Relaxed structures from a DFT study of SiH3N(CH3)2 adsorbed on Ni-terminated δ-Ni2Si(100) (axes b < a < c) precovered with 1.3 iPr-amd per nm²

They can include metastable forms and reference structures, such as a clean host or a free molecule. Learned potentials proposed many of the starting structures, and made any amorphous part.

A slab (C18H43N5Ni72Si37), relaxed in rev-vdW-DF2 with the first 48 atoms held:
175
Lattice="13.1821 0 0 -5.6624 11.904 0 0 0 27.5" pbc="T T F"
Ni -0.02 1.707 6
Ni 10.021 3.691 6
Ni 6.881 5.675 6
Ni 3.74 7.659 6
Ni 0.599 9.643 6
Ni -2.542 11.627 6
Ni 4.464 1.849 6.646
Ni 1.323 3.833 6.646
Ni -1.818 5.817 6.646
Ni 8.223 7.801 6.646
Ni 5.083 9.785 6.646
Ni 1.942 11.769 6.646
Si 8.826 1.8 6.872
Si 5.686 3.784 6.872
Si 2.545 5.768 6.872
Si -0.596 7.752 6.872
Si -3.737 9.736 6.872
Si 6.305 11.72 6.872
Si 2.235 1.8 7.232
Si -0.905 3.784 7.232
Si 9.136 5.768 7.232
Si 5.995 7.752 7.232
Si 2.854 9.736 7.232
Si -0.286 11.72 7.232
Ni 11.055 1.849 7.459
Ni 7.914 3.833 7.459
Ni 4.773 5.817 7.459
Ni 1.632 7.801 7.459
Ni -1.508 9.785 7.459
Ni -4.649 11.769 7.459
Ni 6.571 1.707 8.104
Ni 3.43 3.691 8.104
Ni 0.289 5.675 8.104
Ni -2.851 7.659 8.104
Ni 7.19 9.643 8.104
Ni 4.049 11.627 8.104
Ni 3.47 0.277 8.508
Ni 0.33 2.261 8.508
Ni 10.371 4.245 8.508
Ni 7.23 6.229 8.508
Ni 4.09 8.213 8.508
Ni 0.949 10.197 8.508
Ni 12.169 0.135 9.154
Ni 9.028 2.119 9.154
Ni 5.887 4.103 9.154
Ni 2.747 6.087 9.154
Ni -0.394 8.071 9.154
Ni -3.535 10.055 9.154
Si 7.8 0.171 9.279
Si 4.666 2.175 9.341
Si 1.523 4.148 9.316
Si 8.423 8.109 9.271
Si 5.284 10.113 9.346
Si -1.602 6.155 9.421
Si 1.187 0.142 9.792
Si 11.227 2.123 9.789
Si 8.094 4.107 9.789
Si 4.941 6.098 9.788
Si 1.779 8.064 9.796
Si -1.324 10.04 9.789
Ni 5.549 0.115 9.883
Ni 2.426 2.077 9.898
Ni -0.733 4.081 9.903
Ni 9.331 6.045 9.912
Ni 6.168 8.046 9.877
Ni 3.046 10.012 9.889
Ni 3.754 4.185 10.53
Ni 10.037 0.205 10.592
Ni 6.877 2.216 10.587
Ni 0.618 6.118 10.589
Ni -2.587 8.154 10.55
Ni 7.477 10.143 10.561
Ni 0.02 1.781 11.018
Ni 6.91 5.72 11.029
Ni 0.669 9.757 10.983
Ni 10.091 3.782 11.068
Ni 3.709 7.693 11.079
Ni -2.496 11.625 11.071
Ni 1.311 3.805 11.531
Ni 8.197 7.769 11.463
Ni 1.94 11.765 11.481
Ni 4.48 1.796 11.58
Ni 5.04 9.766 11.594
Ni -1.776 5.929 11.69
Si -3.706 9.747 12.027
Si 8.818 1.776 12.069
Si 2.236 1.772 12.207
Ni 11.076 1.825 12.214
Si 5.647 3.65 12.249
Si -0.914 3.817 12.204
Ni 7.904 3.833 12.225
Si 2.489 5.759 12.176
Ni 4.762 5.757 12.199
Si 9.147 5.76 12.219
Si 5.961 7.726 12.155
Ni 1.442 7.825 12.2
Ni -1.407 9.62 12.216
Si 2.806 9.73 12.202
Si -0.271 11.664 12.194
Ni -4.713 11.767 12.202
Si 6.203 11.595 12.275
Ni 3.386 3.668 12.861
Ni 7.28 9.511 12.928
Ni 6.685 1.58 13.024
Ni -3.049 7.728 12.981
Ni 3.872 11.689 13.05
Ni 0.347 5.561 13.052
Si -0.703 7.597 13.148
H 0.45 2.777 14.399
H 4.185 1.721 14.521
H -3.04 7.619 14.486
H 7.128 9.487 14.456
H 4.916 9.608 14.544
Si 8.567 8.529 14.582
H 2.682 3.937 14.682
H 6.533 5.867 14.679
H -1.12 9.645 14.739
H 1.266 10.017 14.738
N 9.086 0.048 14.917
N 7.037 1.292 14.889
H 5.842 7.497 14.91
H 5.541 3.743 15.013
N 0.423 5.593 14.985
N -0.341 7.778 14.96
H 6.253 11.862 14.974
H 4.624 0.139 15.187
C 4.586 1.214 15.41
C 0.141 3.141 15.388
H -0.95 3.294 15.376
C 6.506 6.747 15.355
C 8.157 0.837 15.491
C -0.552 9.127 15.54
H 3.469 9.291 15.524
H -3.958 9.521 15.491
C 4.457 9.771 15.527
H 8.879 5.438 15.605
C 0.194 6.732 15.632
N 7.827 7.3 15.592
C 2.384 4.248 15.715
C 0.76 9.889 15.706
C 5.96 1.763 15.807
C 0.868 4.425 15.776
C 11.389 0.019 15.938
C 5.915 3.286 15.942
H 2.928 5.177 15.941
C 4.351 11.258 15.858
H 0.375 2.353 16.122
H 6.91 3.711 16.137
H 0.566 10.889 16.118
H 11.305 1.085 16.198
H 3.879 1.368 16.242
C 8.694 6.33 16.244
H 6.054 6.42 16.311
H 5.086 9.277 16.285
H 2.714 3.452 16.397
H 1.455 9.376 16.388
H 9.67 6.77 16.491
H 6.351 11.423 16.696
H 6.157 1.338 16.803
H 5.241 3.582 16.762
H 0.602 4.603 16.829
H -2.223 8.436 16.78
C -1.438 9.202 16.795
H -1.936 10.182 16.818
C 8.399 1.275 16.94
H 3.907 11.288 16.863
H 9.471 1.373 17.135
H 7.95 2.254 17.127
C 0.531 6.865 17.101
H 8.232 5.984 17.188
H 1.483 6.37 17.329
H 0.624 7.907 17.397
H 7.986 0.569 17.68
H -0.25 6.408 17.73
H -0.872 9.102 17.732

A slab (C18H43N5Ni72Si37), relaxed in rev-vdW-DF2 with the first 48 atoms held:
175
Lattice="13.1821 0 0 -5.6624 11.904 0 0 0 27.5" pbc="T T F"
Ni -0.02 1.707 6
Ni 10.021 3.691 6
Ni 6.881 5.675 6
Ni 3.74 7.659 6
Ni 0.599 9.643 6
Ni -2.542 11.627 6
Ni 4.464 1.849 6.646
Ni 1.323 3.833 6.646
Ni -1.818 5.817 6.646
Ni 8.223 7.801 6.646
Ni 5.083 9.785 6.646
Ni 1.942 11.769 6.646
Si 8.826 1.8 6.872
Si 5.686 3.784 6.872
Si 2.545 5.768 6.872
Si -0.596 7.752 6.872
Si -3.737 9.736 6.872
Si 6.305 11.72 6.872
Si 2.235 1.8 7.232
Si -0.905 3.784 7.232
Si 9.136 5.768 7.232
Si 5.995 7.752 7.232
Si 2.854 9.736 7.232
Si -0.286 11.72 7.232
Ni 11.055 1.849 7.459
Ni 7.914 3.833 7.459
Ni 4.773 5.817 7.459
Ni 1.632 7.801 7.459
Ni -1.508 9.785 7.459
Ni -4.649 11.769 7.459
Ni 6.571 1.707 8.104
Ni 3.43 3.691 8.104
Ni 0.289 5.675 8.104
Ni -2.851 7.659 8.104
Ni 7.19 9.643 8.104
Ni 4.049 11.627 8.104
Ni 3.47 0.277 8.508
Ni 0.33 2.261 8.508
Ni 10.371 4.245 8.508
Ni 7.23 6.229 8.508
Ni 4.09 8.213 8.508
Ni 0.949 10.197 8.508
Ni 12.169 0.135 9.154
Ni 9.028 2.119 9.154
Ni 5.887 4.103 9.154
Ni 2.747 6.087 9.154
Ni -0.394 8.071 9.154
Ni -3.535 10.055 9.154
Si 7.796 0.167 9.264
Si 4.649 2.163 9.346
Si 1.528 4.153 9.343
Si -1.606 6.148 9.376
Si 8.414 8.116 9.371
Si 5.301 10.085 9.365
Si 11.238 2.163 9.686
Si 1.179 0.171 9.782
Si 8.09 4.147 9.762
Si 4.96 6.114 9.759
Si 1.799 8.068 9.802
Si -1.325 10.044 9.777
Ni 5.554 0.098 9.909
Ni 2.413 2.08 9.936
Ni -0.719 4.082 9.921
Ni 9.33 6.064 9.927
Ni 3.062 10.027 9.892
Ni 6.177 8.03 10.01
Ni 6.832 2.237 10.516
Ni 3.752 4.197 10.509
Ni 7.518 10.147 10.549
Ni 10.134 0.26 10.601
Ni 0.627 6.14 10.591
Ni -2.554 8.152 10.578
Ni 10.102 3.716 11.013
Ni 0.674 9.706 11.027
Ni -2.477 11.672 11.033
Ni -0.23 1.76 11.134
Ni 6.939 5.789 11.059
Ni 3.744 7.727 11.068
Ni 1.955 11.722 11.473
Ni 4.499 1.813 11.603
Ni 1.294 3.766 11.558
Ni -1.809 5.836 11.609
Ni 8.203 7.814 11.628
Ni 5.118 9.724 11.621
Si 8.787 1.765 11.765
Ni 7.929 3.849 12.131
Ni 4.775 5.81 12.105
Si -3.722 9.719 12.105
Ni -4.643 11.832 12.128
Si 5.659 3.707 12.197
Si -0.953 3.758 12.23
Si 2.502 5.708 12.172
Ni -1.44 9.718 12.153
Si 2.863 9.674 12.207
Si -0.234 11.718 12.244
Si 6.232 11.736 12.183
Si 2.276 1.817 12.262
Si 9.146 5.795 12.262
Ni 1.549 7.78 12.251
Si 6.056 7.783 12.595
Ni 10.849 1.914 12.747
Si -0.676 7.587 12.695
Ni 6.72 1.688 12.921
Ni 3.427 3.689 12.864
Ni 7.287 9.805 12.923
Ni 4.001 11.539 12.945
Ni 0.331 5.545 13.018
Ni -2.948 7.675 13.037
H 10.32 2.578 14.122
H 6.294 5.599 14.154
H 0.924 0.285 14.437
N 6.076 7.613 14.436
H 3.625 11.308 14.43
Si 9.446 1.166 14.497
N -1.411 7.573 14.468
H -1.207 9.624 14.466
N 7.662 1.608 14.727
H 0.204 2.788 14.653
H 8.05 3.683 14.79
N 7.107 9.671 14.818
H -3.641 10.848 14.827
N -0.246 5.575 14.868
H 2.212 4.372 15.012
C 6.136 6.25 15.034
H 1.01 8.684 15.042
H 3.982 6.161 15.09
H 1.402 11.509 15.073
C -1.177 6.415 15.235
C -4.423 11.496 15.238
H 11.916 0.434 15.277
H 8.285 6.152 15.285
C 6.387 8.664 15.265
C -1.156 8.839 15.252
C 7.567 2.912 15.409
H 6.508 3.185 15.541
C 7.009 0.58 15.573
H -1.298 3.056 15.573
C -0.204 3.157 15.606
H 4.774 4.663 15.607
H 5.949 0.848 15.71
C 4.829 5.763 15.664
C 0.258 8.84 15.834
C 7.564 10.714 15.771
H 9.85 1.19 15.945
C 0.23 4.588 15.873
C 7.383 6.092 15.915
H -3.219 8.998 15.94
H 1.672 0.201 16.049
C 1.748 4.696 15.961
C 6.468 11.702 16.148
H 2.056 5.732 16.156
H -2.983 6.732 16.342
C -2.201 9.192 16.31
H 0.458 9.803 16.327
H 0.179 2.515 16.413
H 8.057 2.876 16.405
H 7.375 5.123 16.43
C -2.05 6.173 16.446
H -2.298 5.104 16.524
H -2.12 10.265 16.541
H 5.535 11.22 16.456
H 7.494 0.514 16.568
H 0.384 8.047 16.59
H 4.818 9.196 16.583
H 4.703 6.042 16.721
H 7.465 6.863 16.693
C 5.785 8.669 16.651
H 7.908 10.183 16.679
H 2.123 4.053 16.772
H -0.167 4.887 16.855
H 12.469 0.451 16.968
H 5.573 7.668 17.022
H -2.051 8.644 17.25
H -1.569 6.476 17.39
H 6.401 9.194 17.39

A slab (C18H43N5Ni72Si37), relaxed in rev-vdW-DF2 with the first 48 atoms held:
175
Lattice="13.1821 0 0 -5.6624 11.904 0 0 0 27.5" pbc="T T F"
Ni -0.02 1.707 6
Ni 10.021 3.691 6
Ni 6.881 5.675 6
Ni 3.74 7.659 6
Ni 0.599 9.643 6
Ni -2.542 11.627 6
Ni 4.464 1.849 6.646
Ni 1.323 3.833 6.646
Ni -1.818 5.817 6.646
Ni 8.223 7.801 6.646
Ni 5.083 9.785 6.646
Ni 1.942 11.769 6.646
Si 8.826 1.8 6.872
Si 5.686 3.784 6.872
Si 2.545 5.768 6.872
Si -0.596 7.752 6.872
Si -3.737 9.736 6.872
Si 6.305 11.72 6.872
Si 2.235 1.8 7.232
Si -0.905 3.784 7.232
Si 9.136 5.768 7.232
Si 5.995 7.752 7.232
Si 2.854 9.736 7.232
Si -0.286 11.72 7.232
Ni 11.055 1.849 7.459
Ni 7.914 3.833 7.459
Ni 4.773 5.817 7.459
Ni 1.632 7.801 7.459
Ni -1.508 9.785 7.459
Ni -4.649 11.769 7.459
Ni 6.571 1.707 8.104
Ni 3.43 3.691 8.104
Ni 0.289 5.675 8.104
Ni -2.851 7.659 8.104
Ni 7.19 9.643 8.104
Ni 4.049 11.627 8.104
Ni 3.47 0.277 8.508
Ni 0.33 2.261 8.508
Ni 10.371 4.245 8.508
Ni 7.23 6.229 8.508
Ni 4.09 8.213 8.508
Ni 0.949 10.197 8.508
Ni 12.169 0.135 9.154
Ni 9.028 2.119 9.154
Ni 5.887 4.103 9.154
Ni 2.747 6.087 9.154
Ni -0.394 8.071 9.154
Ni -3.535 10.055 9.154
Si 7.797 0.176 9.277
Si 8.425 8.117 9.261
Si 5.293 10.112 9.324
Si 4.659 2.163 9.373
Si 1.53 4.147 9.352
Si -1.612 6.137 9.352
Si 11.25 2.157 9.694
Si 1.166 0.166 9.812
Si 8.087 4.124 9.766
Si 4.95 6.088 9.783
Si 1.809 8.093 9.773
Si -1.33 10.066 9.788
Ni 5.563 0.098 9.917
Ni 2.417 2.076 9.932
Ni -0.722 4.08 9.919
Ni 9.327 6.057 9.889
Ni 6.183 8.061 9.867
Ni 3.059 10.038 9.893
Ni 0.607 6.169 10.545
Ni 10.148 0.28 10.62
Ni 6.845 2.23 10.556
Ni 3.762 4.157 10.601
Ni -2.517 8.152 10.585
Ni 7.516 10.21 10.63
Ni 10.092 3.676 11.02
Ni 6.904 5.747 11.029
Ni 3.766 7.698 11.042
Ni 0.64 9.702 11.037
Ni -2.533 11.714 11.032
Ni -0.203 1.7 11.122
Ni 8.211 7.796 11.447
Ni 1.973 11.733 11.488
Ni 4.564 1.828 11.649
Ni 1.279 3.682 11.56
Ni -1.864 5.809 11.599
Ni 5.107 9.752 11.556
Si 8.817 1.774 11.826
Si 2.489 5.684 12.046
Ni 7.901 3.856 12.149
Si 5.987 7.704 12.144
Si -3.772 9.725 12.077
Si -0.954 3.746 12.233
Ni 4.758 5.765 12.22
Si 9.119 5.789 12.197
Si -0.688 7.683 12.237
Ni 1.593 7.774 12.192
Si 2.861 9.684 12.201
Ni -1.499 9.797 12.206
Si 2.392 1.717 12.27
Si 6.233 11.634 12.264
Si -0.188 11.732 12.268
Si 5.638 3.684 12.41
Ni -4.718 11.772 12.38
Ni 10.934 1.873 12.742
Ni 0.277 5.623 12.875
Ni 6.807 1.683 13.027
Ni 3.306 3.714 13.025
Ni -3.036 7.733 13.009
Ni 7.269 9.445 13.018
Ni 4.01 11.529 12.961
N 1.938 1.127 13.956
H -2.377 11.455 14.01
H 10.604 2.567 14.132
Si 9.652 1.169 14.527
H 1.227 6.04 14.462
H 3.639 11.343 14.454
H 5.597 9.6 14.623
N 2.204 3.33 14.654
H 8.35 3.817 14.687
C 2.806 0.194 14.771
N 7.92 1.743 14.848
C 1.528 2.215 14.761
H -1.706 6.984 14.805
H 5.335 7.133 14.835
N -3.6 7.749 14.849
N 7.45 8.762 14.806
H 4.493 1.575 14.908
H -0.084 4.839 14.967
H 10.215 5.053 15.104
H 3.62 5.607 15.07
H -4.519 10.764 15.158
C 0.845 5.354 15.269
H -0.173 1.099 15.397
C 7.916 3.114 15.415
C 6.127 9.065 15.433
H 1.536 11.731 15.428
C 8.447 8.136 15.453
C 3.9 0.908 15.552
H 6.88 3.431 15.616
C -2.48 7.1 15.587
C 0.378 1.996 15.704
H -0.319 2.847 15.683
C 1.947 4.375 15.674
C 5.267 7.825 15.69
C -3.668 11.202 15.692
H 4.213 8.129 15.789
C 7.337 0.827 15.861
H 10.205 1.108 15.928
H 4.563 0.136 15.969
C 3.253 5.1 15.975
C 10.398 5.655 16.008
H -3.027 10.379 16.036
H 0.596 6.026 16.105
H 6.365 1.22 16.178
H -1.444 8.909 16.173
H 4.028 4.393 16.306
H 3.496 1.492 16.397
H 8.494 3.153 16.36
H 6.751 10.925 16.395
H -1.916 5.223 16.532
H 1.618 3.867 16.598
H 5.54 7.27 16.601
C -1.788 7.974 16.643
C 6.104 10.062 16.601
H -4.027 11.738 16.584
H 0.714 1.865 16.747
H 9.525 5.546 16.664
H 5.074 10.44 16.705
H 7.988 0.753 16.754
H 3.096 5.851 16.764
H -0.896 7.448 17.017
C 8.303 7.956 16.955
H 7.288 7.655 17.221
H 8.986 7.21 17.357
H -2.407 8.23 17.512
H 8.511 8.911 17.461
H 6.396 9.629 17.567

A slab (C18H43N5Ni72Si37), relaxed in rev-vdW-DF2 with the first 48 atoms held:
175
Lattice="13.1821 0 0 -5.6624 11.904 0 0 0 27.5" pbc="T T F"
Ni -0.02 1.707 6
Ni 10.021 3.691 6
Ni 6.881 5.675 6
Ni 3.74 7.659 6
Ni 0.599 9.643 6
Ni -2.542 11.627 6
Ni 4.464 1.849 6.646
Ni 1.323 3.833 6.646
Ni -1.818 5.817 6.646
Ni 8.223 7.801 6.646
Ni 5.083 9.785 6.646
Ni 1.942 11.769 6.646
Si 8.826 1.8 6.872
Si 5.686 3.784 6.872
Si 2.545 5.768 6.872
Si -0.596 7.752 6.872
Si -3.737 9.736 6.872
Si 6.305 11.72 6.872
Si 2.235 1.8 7.232
Si -0.905 3.784 7.232
Si 9.136 5.768 7.232
Si 5.995 7.752 7.232
Si 2.854 9.736 7.232
Si -0.286 11.72 7.232
Ni 11.055 1.849 7.459
Ni 7.914 3.833 7.459
Ni 4.773 5.817 7.459
Ni 1.632 7.801 7.459
Ni -1.508 9.785 7.459
Ni -4.649 11.769 7.459
Ni 6.571 1.707 8.104
Ni 3.43 3.691 8.104
Ni 0.289 5.675 8.104
Ni -2.851 7.659 8.104
Ni 7.19 9.643 8.104
Ni 4.049 11.627 8.104
Ni 3.47 0.277 8.508
Ni 0.33 2.261 8.508
Ni 10.371 4.245 8.508
Ni 7.23 6.229 8.508
Ni 4.09 8.213 8.508
Ni 0.949 10.197 8.508
Ni 12.169 0.135 9.154
Ni 9.028 2.119 9.154
Ni 5.887 4.103 9.154
Ni 2.747 6.087 9.154
Ni -0.394 8.071 9.154
Ni -3.535 10.055 9.154
Si 7.804 0.19 9.306
Si 4.663 2.17 9.33
Si 8.428 8.088 9.343
Si 5.29 10.096 9.309
Si 1.518 4.176 9.373
Si -1.627 6.131 9.412
Si 11.251 2.16 9.698
Si 1.177 0.176 9.765
Si 8.107 4.123 9.76
Si 4.932 6.077 9.807
Si 1.82 8.079 9.767
Si -1.321 10.069 9.763
Ni 5.559 0.105 9.906
Ni 2.41 2.109 9.886
Ni 6.175 8.024 9.912
Ni 3.059 10.055 9.888
Ni -0.726 4.081 9.956
Ni 9.311 6.024 10.027
Ni 6.873 2.218 10.497
Ni 7.513 10.131 10.516
Ni 10.113 0.333 10.641
Ni 3.748 4.163 10.599
Ni 0.572 6.18 10.565
Ni -2.511 8.14 10.556
Ni 3.796 7.74 11.028
Ni 0.661 9.709 11.021
Ni -2.503 11.72 11.004
Ni -0.126 1.785 11.101
Ni 10.125 3.601 11.108
Ni 6.878 5.733 11.08
Ni 5.097 9.774 11.539
Ni 1.959 11.757 11.527
Ni 4.465 1.845 11.559
Ni 1.301 3.848 11.601
Ni 8.204 7.733 11.585
Ni -1.92 5.775 11.68
Si -3.76 9.719 11.919
Si 8.832 1.728 12.12
Ni 7.92 3.812 12.081
Ni 1.627 7.753 12.118
Si 6.257 11.67 12.145
Ni -4.668 11.788 12.135
Si 2.23 1.818 12.168
Si 5.645 3.754 12.221
Ni 4.686 5.82 12.24
Si -0.671 7.686 12.187
Si 2.855 9.706 12.18
Ni -1.483 9.818 12.153
Si -0.251 11.744 12.234
Si -0.94 3.769 12.306
Si 5.991 7.751 12.259
Si 2.452 5.633 12.616
Si 9.104 5.793 12.588
Ni 6.595 1.703 12.843
Ni 11.071 1.814 12.797
Ni -2.889 7.83 12.945
Ni 7.216 9.644 12.883
Ni 3.439 3.595 13.04
Ni 0.171 5.675 13
Ni 4.02 11.538 12.974
H 2.039 7.748 14.195
H 11.305 2.135 14.343
H 9.169 3.66 14.252
H -4.732 10.454 14.327
N 1.738 5.724 14.386
N 8.916 5.678 14.424
H -2.228 10.363 14.443
H 3.715 11.243 14.459
H 2.357 0.776 14.658
Si 10.313 0.793 14.756
H 4.697 1.721 14.848
N -3.528 7.851 14.759
N 2.733 3.662 14.861
C 8.908 4.345 15.079
H 6.72 4.413 15.115
H 4.1 6.783 15.133
C 1.945 7.053 15.063
C 1.89 4.601 15.207
C 9.003 6.792 15.203
H 7.434 9.239 15.224
H 0.966 1.698 15.261
C 8.328 9.886 15.283
H 7.412 2.8 15.376
H -0.177 7.394 15.377
C -2.317 9.91 15.445
C 1.986 1.367 15.509
H 9.234 1.526 15.498
C 7.541 3.87 15.607
H 11.002 4.48 15.623
C -3.587 9.076 15.58
H -1.428 9.29 15.616
H 5.021 9.985 15.744
C 4.383 2.101 15.834
C 2.922 2.537 15.811
C 3.28 7.088 15.804
C 0.779 7.589 15.889
N 11.356 0.065 15.977
H 0.895 8.681 15.985
H -5.055 10.654 16.043
H 5.035 2.942 16.105
C 10.04 4.246 16.106
H 3.48 8.111 16.155
H -2.324 10.722 16.188
H 0.127 5.14 16.294
H 1.932 0.701 16.383
C 1.02 4.525 16.44
H 10.087 3.227 16.51
C 8.29 6.814 16.539
C 5.269 10.696 16.546
H 4.519 1.299 16.576
H 12.177 1.916 16.559
H 0.693 3.497 16.632
H 7.556 7.633 16.553
H -3.634 8.768 16.638
H 7.441 3.975 16.699
H 7.747 5.888 16.718
H 3.282 6.423 16.683
H 2.693 2.914 16.821
H 0.738 7.17 16.905
C 11.857 0.963 17.006
H 9.899 4.929 16.956
H 6.085 10.264 17.152
H 4.383 10.794 17.212
H 1.544 4.883 17.343
H 8.982 6.981 17.378
H 12.729 0.516 17.518
H 11.097 1.191 17.786

A slab (C18H43N5Ni72Si37), relaxed in rev-vdW-DF2 with the first 48 atoms held:
175
Lattice="13.1821 0 0 -5.6624 11.904 0 0 0 27.5" pbc="T T F"
Ni -0.02 1.707 6
Ni 10.021 3.691 6
Ni 6.881 5.675 6
Ni 3.74 7.659 6
Ni 0.599 9.643 6
Ni -2.542 11.627 6
Ni 4.464 1.849 6.646
Ni 1.323 3.833 6.646
Ni -1.818 5.817 6.646
Ni 8.223 7.801 6.646
Ni 5.083 9.785 6.646
Ni 1.942 11.769 6.646
Si 8.826 1.8 6.872
Si 5.686 3.784 6.872
Si 2.545 5.768 6.872
Si -0.596 7.752 6.872
Si -3.737 9.736 6.872
Si 6.305 11.72 6.872
Si 2.235 1.8 7.232
Si -0.905 3.784 7.232
Si 9.136 5.768 7.232
Si 5.995 7.752 7.232
Si 2.854 9.736 7.232
Si -0.286 11.72 7.232
Ni 11.055 1.849 7.459
Ni 7.914 3.833 7.459
Ni 4.773 5.817 7.459
Ni 1.632 7.801 7.459
Ni -1.508 9.785 7.459
Ni -4.649 11.769 7.459
Ni 6.571 1.707 8.104
Ni 3.43 3.691 8.104
Ni 0.289 5.675 8.104
Ni -2.851 7.659 8.104
Ni 7.19 9.643 8.104
Ni 4.049 11.627 8.104
Ni 3.47 0.277 8.508
Ni 0.33 2.261 8.508
Ni 10.371 4.245 8.508
Ni 7.23 6.229 8.508
Ni 4.09 8.213 8.508
Ni 0.949 10.197 8.508
Ni 12.169 0.135 9.154
Ni 9.028 2.119 9.154
Ni 5.887 4.103 9.154
Ni 2.747 6.087 9.154
Ni -0.394 8.071 9.154
Ni -3.535 10.055 9.154
Si 7.804 0.184 9.322
Si 4.668 2.167 9.323
Si 5.284 10.095 9.319
Si 1.524 4.174 9.365
Si -1.626 6.133 9.374
Si 8.428 8.099 9.358
Si 1.182 0.162 9.764
Si 11.231 2.134 9.794
Si 8.094 4.13 9.754
Si 4.926 6.08 9.809
Si 1.813 8.061 9.779
Si -1.322 10.064 9.768
Ni 5.557 0.095 9.911
Ni 2.42 2.108 9.873
Ni -0.722 4.079 9.916
Ni 6.178 8.028 9.912
Ni 3.038 10.026 9.896
Ni 9.316 6.042 9.996
Ni 6.874 2.201 10.492
Ni 7.509 10.133 10.53
Ni 10.034 0.221 10.573
Ni 3.76 4.162 10.601
Ni 0.567 6.184 10.575
Ni -2.515 8.15 10.566
Ni 0.039 1.823 11.039
Ni 3.811 7.755 11.028
Ni 0.647 9.677 11.038
Ni -2.506 11.709 11.007
Ni 10.071 3.775 11.062
Ni 6.858 5.727 11.072
Ni 4.459 1.837 11.548
Ni 1.935 11.734 11.548
Ni 1.335 3.894 11.595
Ni -1.849 5.825 11.634
Ni 8.211 7.691 11.6
Ni 5.102 9.787 11.555
Si -3.775 9.698 11.963
Si 8.794 1.717 12.114
Ni 7.875 3.791 12.076
Ni 1.668 7.739 12.149
Si 2.238 1.821 12.154
Ni 11.064 1.828 12.208
Si -0.909 3.803 12.247
Si 5.616 3.754 12.231
Si -0.637 7.716 12.218
Si 5.989 7.74 12.248
Si 2.87 9.726 12.209
Ni -1.507 9.813 12.172
Si 6.269 11.65 12.232
Si -0.275 11.73 12.242
Ni -4.664 11.779 12.156
Ni 4.673 5.824 12.262
Si 9.18 5.714 12.515
Si 2.461 5.633 12.717
Ni 6.562 1.697 12.838
Ni 7.232 9.617 12.892
Ni 0.182 5.685 13.031
Ni -2.894 7.786 12.958
Ni 4.055 11.579 12.996
Ni 3.433 3.578 13.055
H 9.719 3.521 14.021
N 9.106 5.444 14.345
H 9.601 0.285 14.38
H 2.12 7.665 14.413
H 8.247 10.157 14.42
N 1.709 5.65 14.47
H 2.301 0.686 14.626
H -2.414 10.257 14.565
H 4.66 1.59 14.787
N -3.549 7.662 14.767
N 2.712 3.573 14.868
C 9.417 4.099 14.911
H 4.321 9.098 14.881
H 7.306 3.544 15.025
Si 4.015 10.559 15.041
C 1.859 4.492 15.243
C 9.104 6.525 15.178
C 1.889 6.944 15.228
H 0.939 1.614 15.284
H -1.728 4.712 15.283
H -0.25 7.331 15.313
H 8.442 2.238 15.425
H 7.305 8.908 15.373
C 8.173 9.584 15.385
H 11.289 1.058 15.496
C 1.962 1.268 15.498
C 8.252 3.318 15.541
C -2.477 9.759 15.547
H 4.006 6.579 15.573
C -3.692 8.843 15.643
H -1.55 9.19 15.695
H 2.639 10.58 15.679
C 4.376 1.984 15.777
C 2.916 2.427 15.792
C 10.65 4.174 15.81
C 0.648 7.493 15.932
H 5.044 2.824 16.017
H 11.009 3.161 16.04
C 3.11 6.876 16.142
H 0.778 8.579 16.065
H 7.985 10.357 16.145
N 5.237 11.033 16.215
H -2.535 10.536 16.324
C 11.27 0.508 16.448
H 1.925 0.588 16.362
H 0.173 5.069 16.438
H 4.53 1.189 16.523
H 0.568 3.348 16.542
C 0.998 4.356 16.477
C 8.439 6.401 16.53
H 8.132 3.51 16.618
H 7.967 5.425 16.643
H 7.65 7.161 16.63
H 3.29 7.867 16.579
H -3.722 8.484 16.685
H 2.71 2.79 16.812
H 10.447 4.68 16.767
H 12.284 0.561 16.89
H 0.486 7.055 16.927
H 2.968 6.167 16.972
H 10.582 1.037 17.146
H 5.186 9.151 17.153
H 1.566 4.533 17.405
H 9.147 6.55 17.36
C 5.353 10.21 17.404
H 6.366 10.298 17.841
H 4.628 10.491 18.199
